Relaxed structures: P63/mmc Hf3Al3C5(0001) on Cmcm HfGe2(010)

12 cells of Hf3Al3C5(0001) on 8 of HfGe2(010), with [5-1-40] along [201]; the film is strained by +3.6% and −4.5% in the plane and +0.4% along its normal. The learned potential PET-MAD placed the film on the substrate, for up to three pairs of terminations. DFT then relaxed up to 6 Å on each side of the interface, with the rest of the substrate held and the rest of the film rigid, and the same atoms of each slab alone.

The strained slab of P63/mmc Hf3Al3C5(0001) alone (36 Al, 60 C and 36 Hf atoms), relaxed in r2SCAN+rVV10:
132
Lattice="3.7328 7.5595 0 -11.1984 7.5595 0 0 0 25.6" pbc="T T F"
Al -1.143 1.811 6.83
Al -3.943 3.7 6.83
Al -0.832 4.96 6.83
Al -6.742 5.59 6.83
Al 2.278 6.22 6.83
Al -3.632 6.85 6.83
Al -9.542 7.48 6.83
Al -0.521 8.11 6.83
Al -6.431 8.74 6.83
Al -3.32 10 6.83
Al -9.231 10.63 6.83
Al -6.12 11.89 6.83
C 0.071 3.277 7.046
C -2.729 5.167 7.046
C 0.381 6.426 7.046
C -5.529 7.057 7.046
C 3.492 7.687 7.046
C -2.418 8.316 7.046
C -8.329 8.946 7.046
C 0.692 9.577 7.046
C -5.218 10.207 7.046
C -2.107 11.466 7.046
C -8.018 12.097 7.046
C -4.907 13.357 7.046
Al 0.035 3.277 9.017
Al -2.765 5.167 9.017
Al 0.346 6.426 9.017
Al -5.564 7.056 9.017
Al 3.457 7.686 9.017
Al -2.454 8.316 9.017
Al -8.364 8.946 9.017
Al 0.657 9.576 9.017
Al -5.253 10.206 9.017
Al -2.143 11.466 9.017
Al -8.053 12.096 9.017
Al -4.942 13.356 9.017
C -1.099 1.804 9.904
C -3.899 3.693 9.904
C -0.788 4.953 9.904
C -6.698 5.583 9.904
C 2.322 6.213 9.904
C -3.588 6.843 9.904
C -9.498 7.473 9.904
C -0.477 8.103 9.904
C -6.387 8.733 9.904
C -3.277 9.993 9.904
C -9.187 10.623 9.904
C -6.076 11.883 9.904
Hf -1.895 3.483 11.318
Hf 1.216 4.743 11.318
Hf -4.695 5.373 11.318
Hf -1.584 6.633 11.318
Hf -7.494 7.263 11.318
Hf 1.527 7.893 11.318
Hf -4.383 8.523 11.318
Hf -10.294 9.153 11.318
Hf -1.273 9.783 11.318
Hf -7.183 10.413 11.318
Hf -4.072 11.673 11.318
Hf -6.872 13.562 11.318
C 0.054 3.271 12.606
C -2.745 5.161 12.606
C 0.365 6.421 12.606
C -5.545 7.051 12.606
C 3.476 7.681 12.606
C -2.434 8.311 12.606
C -8.344 8.941 12.606
C 0.677 9.571 12.606
C -5.234 10.201 12.606
C -2.123 11.461 12.606
C -8.033 12.091 12.606
C -4.923 13.351 12.606
Hf -1.094 1.801 13.97
Hf -3.894 3.69 13.97
Hf -0.783 4.95 13.97
Hf -6.693 5.58 13.97
Hf 2.327 6.21 13.97
Hf -3.583 6.84 13.97
Hf -9.493 7.47 13.97
Hf -0.472 8.1 13.97
Hf -6.382 8.73 13.97
Hf -3.272 9.99 13.97
Hf -9.182 10.62 13.97
Hf -6.071 11.88 13.97
C -1.925 3.478 15.34
C 1.186 4.737 15.34
C -4.725 5.367 15.34
C -1.614 6.627 15.34
C -7.524 7.257 15.34
C 1.497 7.887 15.34
C -4.414 8.517 15.34
C -10.324 9.147 15.34
C -1.303 9.777 15.34
C -7.213 10.407 15.34
C -4.103 11.667 15.34
C -6.902 13.557 15.34
Hf 0.008 3.267 16.547
Hf -2.792 5.157 16.547
Hf 0.319 6.417 16.547
Hf -5.591 7.047 16.547
Hf 3.43 7.677 16.547
Hf -2.481 8.307 16.547
Hf -8.391 8.937 16.547
Hf 0.63 9.567 16.547
Hf -5.28 10.197 16.547
Hf -2.17 11.457 16.547
Hf -8.08 12.087 16.547
Hf -4.969 13.347 16.547
C -1.051 1.795 18.199
C -3.85 3.685 18.199
C -0.739 4.945 18.199
C -6.65 5.575 18.199
C 2.371 6.205 18.199
C -3.539 6.835 18.199
C -9.449 7.465 18.199
C -0.429 8.095 18.199
C -6.339 8.724 18.199
C -3.228 9.984 18.199
C -9.138 10.614 18.199
C -6.028 11.874 18.199
Al -1.92 3.474 18.773
Al 1.191 4.734 18.773
Al -4.719 5.364 18.773
Al -1.609 6.624 18.773
Al -7.519 7.254 18.773
Al 1.502 7.884 18.773
Al -4.408 8.514 18.773
Al -10.319 9.144 18.773
Al -1.298 9.774 18.773
Al -7.208 10.404 18.773
Al -4.097 11.664 18.773
Al -6.897 13.554 18.773
